Relaxed structures: In0.625Al0.375As/In0.4375Ga0.5625As0.5Sb0.5 on InP(001)

Each layer is strained to the substrate's lattice, and an alloy is one quasirandom cell.

A superlattice of the two layers (Al7As36Ga13In28Sb12), relaxed in r2SCAN:
96
Lattice="8.3226 0 0 0 8.3226 0 0 0 36.6112" pbc="T T T"
Al 4.155 4.233 0.708
In 4.132 8.28 0.704
In 0.03 0.03 0.812
In 8.314 4.128 0.756
As 2.197 4.153 2.187
As 6.113 4.178 2.169
As 6.214 8.32 2.281
As 2.112 0.01 2.353
In 6.183 2.121 3.776
In 2.117 6.193 3.838
In 6.208 6.213 3.798
In 2.144 2.133 3.857
As 8.293 2.2 5.31
As 8.301 6.135 5.335
As 4.187 6.241 5.449
As 4.199 2.087 5.468
In 8.272 0.013 6.765
Al 4.201 4.169 6.782
Al 8.278 4.161 6.765
Al 4.201 8.321 6.783
As 2.077 4.164 8.016
As 2.182 0.005 8.129
As 6.24 4.165 8.202
As 6.128 0.003 8.312
In 2.123 2.121 9.63
Al 6.21 2.117 9.623
In 2.121 6.209 9.629
Al 6.212 6.212 9.622
As 8.224 2.088 11.005
As 8.223 6.243 11.004
As 4.272 2.195 11.13
As 4.274 6.137 11.129
In 4.215 0.005 12.585
In 8.277 0.003 12.565
Al 4.202 4.165 12.586
In 8.29 4.166 12.577
As 2.188 4.171 13.985
As 6.139 4.16 14.066
As 2.075 8.32 14.073
As 6.257 0.01 14.196
In 2.107 2.106 15.596
In 2.116 6.223 15.62
In 6.228 2.131 15.697
In 6.221 6.202 15.677
As 4.133 2.075 17.244
As 0.039 2.186 17.194
As 0.02 6.145 17.184
As 4.154 6.255 17.259
Ga 4.158 0.011 18.613
Ga 0.071 4.173 18.625
Ga 4.105 4.159 18.565
In 8.316 8.321 18.657
As 2.122 4.195 19.978
As 6.106 0.047 20.106
Sb 6.212 4.112 20.116
As 2.208 8.304 20.055
In 2.157 2.111 21.535
Ga 6.138 1.964 21.6
In 2.215 6.228 21.63
In 6.112 6.35 21.762
Sb 8.236 1.999 23.101
Sb 0.046 6.276 23.301
Sb 4.224 2.071 23.366
As 4.118 6.29 23.447
Ga 4.192 4.269 24.808
In 8.249 4.068 24.89
Ga 4.112 8.257 24.926
In 0.102 0.059 25.045
Sb 2.189 4.072 26.437
As 2.241 0.053 26.498
Sb 6.096 4.198 26.581
Sb 6.14 8.286 26.591
Ga 2.256 1.98 27.981
Ga 6.074 2.083 28.089
In 2.116 6.299 28.08
Ga 6.196 6.235 28.204
Sb 0.034 2.111 29.402
As 8.248 6.205 29.539
As 4.13 2.04 29.567
As 4.228 6.266 29.653
Ga 4.104 4.135 30.906
Ga 0.072 4.223 30.94
Ga 4.184 0.013 31.02
In 8.268 8.267 31.136
As 2.107 4.201 32.309
Sb 6.23 4.081 32.435
As 2.212 8.275 32.447
As 6.08 0.051 32.588
In 2.112 2.115 33.877
Ga 6.181 2.014 34.024
In 2.226 6.193 34.017
In 6.092 6.267 34.138
Sb 8.262 2.05 35.556
Sb 4.193 2.181 35.68
Sb 0.036 6.264 35.667
As 4.117 6.145 35.823
